Relaxed crystal structures

Ca3Rh4Sn13 (Pm-3n), relaxed in r2SCAN:
{"group": "Pm-3n", "cell": {"a": 9.75}, "sites": [["Ca", "6c", 0.25, 0, 0.5], ["Rh", "8e", 0.25, 0.25, 0.25], ["Sn", "2a", 0, 0, 0], ["Sn", "24k", 0, 0.1536, 0.3042]]}

La3Fe4Sn13 (Pm-3n), relaxed in r2SCAN:
{"group": "Pm-3n", "cell": {"a": 9.806}, "sites": [["La", "6c", 0.25, 0, 0.5], ["Fe", "8e", 0.25, 0.25, 0.25], ["Sn", "2a", 0, 0, 0], ["Sn", "24k", 0, 0.1571, 0.3076]]}

Ca3Fe4Sn13 (Pm-3n), relaxed in r2SCAN:
{"group": "Pm-3n", "cell": {"a": 9.741}, "sites": [["Ca", "6c", 0.25, 0, 0.5], ["Fe", "8e", 0.25, 0.25, 0.25], ["Sn", "2a", 0, 0, 0], ["Sn", "24k", 0, 0.1573, 0.3071]]}

Ca3TiRh4Sn12 (P42/mcm), relaxed in r2SCAN:
{"group": "P4_2/mcm", "cell": {"a": 13.774, "c": 9.749}, "sites": [["Ca", "2b", 0, 0, 0.25], ["Ca", "2d", 0.5, 0.5, 0.25], ["Ca", "8n", 0.1142, 0.6199, 0], ["Ti", "4i", 0.3154, 0.3154, 0], ["Rh", "8l", 0.2502, 0, 0.25], ["Rh", "8m", 0.2523, 0.5, 0.25], ["Sn", "8n", 0.0267, 0.1789, 0], ["Sn", "8n", 0.3338, 0.5144, 0], ["Sn", "8o", 0.1671, 0.1671, 0.3275], ["Sn", "8o", 0.3167, 0.3167, 0.2913], ["Sn", "16p", 0.1142, 0.3876, 0.1467]]}

Na3Co4Sn13 (Pm-3n), relaxed in r2SCAN:
{"group": "Pm-3n", "cell": {"a": 9.562}, "sites": [["Na", "6c", 0.25, 0, 0.5], ["Co", "8e", 0.25, 0.25, 0.25], ["Sn", "2a", 0, 0, 0], ["Sn", "24k", 0, 0.1607, 0.2973]]}

Ca3Fe4Sn13 (Pm-3n), relaxed in LDA:
{"group": "Pm-3n", "cell": {"a": 9.43}, "sites": [["Ca", "6c", 0.25, 0, 0.5], ["Fe", "8e", 0.25, 0.25, 0.25], ["Sn", "2a", 0, 0, 0], ["Sn", "24k", 0, 0.1611, 0.2966]]}

NaY3Fe4Sn12 (Pm-3n), relaxed in r2SCAN:
{"group": "Pm-3n", "cell": {"a": 9.652}, "sites": [["Y", "6c", 0.25, 0, 0.5], ["Fe", "8e", 0.25, 0.25, 0.25], ["Na", "2a", 0, 0, 0], ["Sn", "24k", 0, 0.159, 0.3141]]}

CaFeSn3 (Pm-3n), relaxed in r2SCAN:
{"group": "Pm-3n", "cell": {"a": 9.744}, "sites": [["Ca", "6c", 0.25, 0, 0.5], ["Fe", "8e", 0.25, 0.25, 0.25], ["Ca", "2a", 0, 0, 0], ["Sn", "24k", 0, 0.16, 0.3142]]}

Ca3MgFe4Sn12 (P42/mmc), relaxed in r2SCAN:
{"group": "P4_2/mmc", "cell": {"a": 9.782, "c": 9.612}, "sites": [["Ca", "2e", 0, 0, 0.25], ["Ca", "4k", 0.247, 0.5, 0.5], ["Mg", "2c", 0, 0.5, 0], ["Fe", "8n", 0.2519, 0.2519, 0.25], ["Sn", "8o", 0, 0.3474, 0.2833], ["Sn", "8p", 0.5, 0.3118, 0.3418], ["Sn", "8q", 0.1661, 0.1723, 0]]}

Sr3YFe4Sn12 (Pm-3n), relaxed in r2SCAN:
{"group": "Pm-3n", "cell": {"a": 9.852}, "sites": [["Sr", "6c", 0.25, 0, 0.5], ["Fe", "8e", 0.25, 0.25, 0.25], ["Y", "2a", 0, 0, 0], ["Sn", "24k", 0, 0.1574, 0.306]]}

Ca3YFe4Sn12 (Pm-3n), relaxed in r2SCAN:
{"group": "Pm-3n", "cell": {"a": 9.697}, "sites": [["Ca", "6c", 0.25, 0, 0.5], ["Fe", "8e", 0.25, 0.25, 0.25], ["Y", "2a", 0, 0, 0], ["Sn", "24k", 0, 0.1581, 0.3089]]}

Ca3LaFe4Sn12 (Pm-3n), relaxed in r2SCAN:
{"group": "Pm-3n", "cell": {"a": 9.728}, "sites": [["Ca", "6c", 0.25, 0, 0.5], ["Fe", "8e", 0.25, 0.25, 0.25], ["La", "2a", 0, 0, 0], ["Sn", "24k", 0, 0.1599, 0.3134]]}

SrCa3Fe4Sn12 (Pm-3n), relaxed in r2SCAN:
{"group": "Pm-3n", "cell": {"a": 9.787}, "sites": [["Ca", "6c", 0.25, 0, 0.5], ["Fe", "8e", 0.25, 0.25, 0.25], ["Sr", "2a", 0, 0, 0], ["Sn", "24k", 0, 0.161, 0.3169]]}

Sr3ThFe4Sn12 (Pm-3n), relaxed in r2SCAN:
{"group": "Pm-3n", "cell": {"a": 9.852}, "sites": [["Sr", "6c", 0.25, 0, 0.5], ["Fe", "8e", 0.25, 0.25, 0.25], ["Th", "2a", 0, 0, 0], ["Sn", "24k", 0, 0.1583, 0.3091]]}
